Relaxed surfaces of Ag2CdSiTe4 (I-4)

Miller indices refer to the conventional cell with roughly a = 6.3 Å, c = 12.0 Å. A slab's termination, or an adsorbate's site, needn't be the most stable one. Unless it was free, the lattice is the bulk crystal's, which may come from another functional.

A (101) slab (12 Ag, 6 Cd, 6 Si and 24 Te atoms), relaxed in r2SCAN+rVV10 with the first 26 atoms held:
48
Lattice="7.5946 0 0 -2.2509 11.5663 0 0 0 31.3496" pbc="T T F"
Cd 3.797 5.263 11.437
Cd -1.125 11.046 11.437
Te -0.084 1.951 12.018
Te 2.588 7.734 12.018
Ag 4.923 1.234 12.85
Ag 0 7.018 12.85
Te 3.747 3.632 13.727
Te -1.175 9.416 13.727
Ag 1.125 2.989 14.262
Ag 3.797 8.772 14.262
Te -0.281 5.235 15.005
Te 2.391 11.018 15.005
Si 4.923 4.743 15.675
Si 0 10.526 15.675
Te 1.119 1.137 16.298
Te 3.791 6.92 16.298
Cd 6.048 0.714 17.087
Cd 1.125 6.498 17.087
Te 4.839 3.185 17.668
Te -0.084 8.968 17.668
Ag 2.251 2.469 18.5
Ag 4.923 8.252 18.5
Te 1.076 4.867 19.377
Te 3.747 10.65 19.377
Ag 6.048 4.223 19.912
Ag 1.125 10.006 19.912
Te 1.789 8.418 7.832
Te 6.503 2.969 7.889
Ag 6.765 0.432 8.496
Ag -0.426 7.649 9.059
Ag 4.279 2.039 9.197
Te 2.429 4.091 9.284
Te 5.143 9.605 9.411
Si 2.676 9.216 9.945
Si 0.095 3.555 10.023
Te 6.477 5.68 10.747
Te 1.566 11.417 10.708
Te 1.992 0.703 20.61
Te 4.484 6.425 20.574
Si 7.152 0.379 21.286
Si 2.113 5.944 21.389
Cd 3.406 2.544 22.104
Te 6.175 2.533 22.121
Te 0.858 8.037 22.117
Cd 5.662 8.311 22.091
Ag 2.656 10.006 22.252
Te 2.147 4.576 23.437
Te 4.98 10.597 23.448

A (211) slab (8 Ag, 4 Cd, 4 Si and 16 Te atoms), relaxed in r2SCAN+rVV10 with the first 13 atoms held:
32
Lattice="7.5946 0 0 -0.4209 11.7758 0 0 0 25.0887" pbc="T T F"
Te 0.754 11.609 10.442
Ag 2.251 6.702 10.668
Te 7.258 7.701 11.122
Cd 1.125 2.489 11.362
Te 6.055 3.365 11.545
Si 7.174 10.053 12.056
Te 4.783 10.833 12.339
Ag 6.048 5.84 12.749
Te 3.426 6.535 13.216
Ag 4.923 1.628 13.443
Te 2.335 2.627 13.897
Cd 3.376 9.191 14.137
Te 0.711 10.067 14.32
Te 5.733 5.004 7.586
Te 4.44 1.15 7.986
Ag 0.648 4.515 8.077
Te 2.927 8.435 8.545
Ag 6.568 0.09 9.054
Si 4.91 3.264 9.225
Cd 5.237 7.314 9.224
Te 2.599 4.162 9.767
Ag 3.57 10.767 9.795
Si 2.262 5.002 14.863
Te -0.187 5.692 15.21
Ag 6.54 8.338 15.524
Ag 1.744 0.631 15.744
Te 6.36 1.163 15.902
Cd 5.524 3.787 16.118
Te 4.284 9.137 16.851
Si 4.092 11.611 16.936
Te 3.337 5.097 17.09
Te 2.789 0.793 18.257
